Relaxed crystal structures

As2TeS2 (P4/mbm), relaxed in r2SCAN+rVV10:
{"group": "P4/mbm", "cell": {"a": 8.574, "c": 3.271}, "sites": [["As", "4g", 0.2373, 0.7373, 0], ["Te", "2a", 0, 0, 0], ["S", "4h", 0.3661, 0.8661, 0.5]]}

As2TeS2 (P21/c), relaxed in r2SCAN+rVV10:
{"group": "P2_1/n", "cell": {"a": 11.766, "b": 10.358, "c": 4.372, "beta": 88.31}, "sites": [["As", "4e", 0.2713, 0.1961, 0.8701], ["As", "4e", 0.5004, 0.3216, 0.403], ["S", "4e", 0.4089, 0.1357, 0.5251], ["Te", "4e", 0.3451, 0.4216, 1.0437], ["S", "4e", 0.1289, 0.2848, 0.5865]]}

As2TeS2 (P-1), relaxed in r2SCAN+rVV10:
{"group": "P-1", "cell": {"a": 9.288, "b": 30.256, "c": 6.252, "alpha": 85.95, "beta": 102.41, "gamma": 90.26}, "sites": [["As", "2i", 0.1272, 0.0073, 0.7522], ["As", "2i", 0.4349, 0.9367, 0.8756], ["As", "2i", 0.3215, 0.944, 0.2104], ["As", "2i", 0.0548, 0.9241, 0.7472], ["S", "2i", 0.3545, 0.0011, 0.685], ["S", "2i", 0.2086, 0.0107, 0.1147], ["S", "2i", 0.2606, 0.8945, 0.6831], ["S", "2i", 0.1142, 0.9052, 0.1077], ["As", "2i", 0.3634, 0.2352, 0.6625], ["As", "2i", 0.0597, 0.1652, 0.5856], ["As", "2i", 0.1733, 0.1725, 0.247], ["As", "2i", 0.4412, 0.152, 0.7248], ["S", "2i", 0.1364, 0.2294, 0.7328], ["S", "2i", 0.2827, 0.239, 0.2973], ["S", "2i", 0.2365, 0.1229, 0.8081], ["S", "2i", 0.384, 0.1338, 0.3769], ["As", "2i", 0.6306, 0.2219, 0.1806], ["As", "2i", 0.9209, 0.2975, 0.2663], ["As", "2i", 0.7988, 0.2872, 0.5994], ["As", "2i", 0.5346, 0.3032, 0.112], ["S", "2i", 0.8594, 0.2321, 0.121], ["S", "2i", 0.7057, 0.2187, 0.5472], ["S", "2i", 0.7381, 0.3365, 0.0408], ["S", "2i", 0.5795, 0.3213, 0.4606], ["Te", "2i", 0.5012, 0.4282, -0.0149], ["Te", "2i", 0.3894, 0.4768, 0.2781], ["Te", "2i", 0.2941, 0.4183, 0.5947], ["Te", "2i", 1.036, 0.4284, -0.0109], ["Te", "2i", 0.8847, 0.4672, 0.2703], ["Te", "2i", 0.8325, 0.4068, 0.6057]]}

As2TeS2 (P21/c), relaxed in r2SCAN+rVV10:
{"group": "P2_1/a", "cell": {"a": 11.717, "b": 4.374, "c": 12.244, "beta": 123.71}, "sites": [["As", "4e", 0.3206, 0.3541, 0.9352], ["As", "4e", 0.3253, 0.3548, 0.6396], ["S", "4e", 0.3825, 0.0138, 0.1023], ["S", "4e", 0.3799, 0.0131, 0.5354], ["Te", "4e", 0.2012, 0.007, 0.7229]]}

As2TeS2 (Pnma), relaxed in r2SCAN+rVV10:
{"group": "Pnma", "cell": {"a": 11.812, "b": 3.711, "c": 11.131}, "sites": [["As", "4c", 0.5479, 0.25, 0.172], ["As", "4c", 0.6307, 0.75, 0.4698], ["S", "4c", 0.6191, 0.75, 0.0607], ["Te", "4c", 0.7269, 0.25, 0.3154], ["S", "4c", 0.4648, 0.75, 0.3733]]}

As2TeS2 (P-1), relaxed in r2SCAN+rVV10:
{"group": "P-1", "cell": {"a": 12.148, "b": 7.584, "c": 4.466, "alpha": 81.37, "beta": 87.79, "gamma": 137.77}, "sites": [["As", "2i", 0.9858, 0.1187, 0.1379], ["As", "2i", 0.6516, 0.8374, 0.7271], ["S", "2i", 0.9086, 0.2318, 0.7713], ["S", "2i", 0.7299, 0.7106, 0.4243], ["Te", "2i", 0.6335, 0.0946, 0.2933]]}

As2TeS2 (I41/amd), relaxed in r2SCAN+rVV10:
{"group": "I4_1/amd", "origin": 1, "cell": {"a": 10.449, "c": 13.541}, "sites": [["As", "16h", 0, 0.2004, 0.9068], ["Te", "8e", 0, 0, 0.209], ["S", "16g", 0.1762, 0.1762, 0]]}
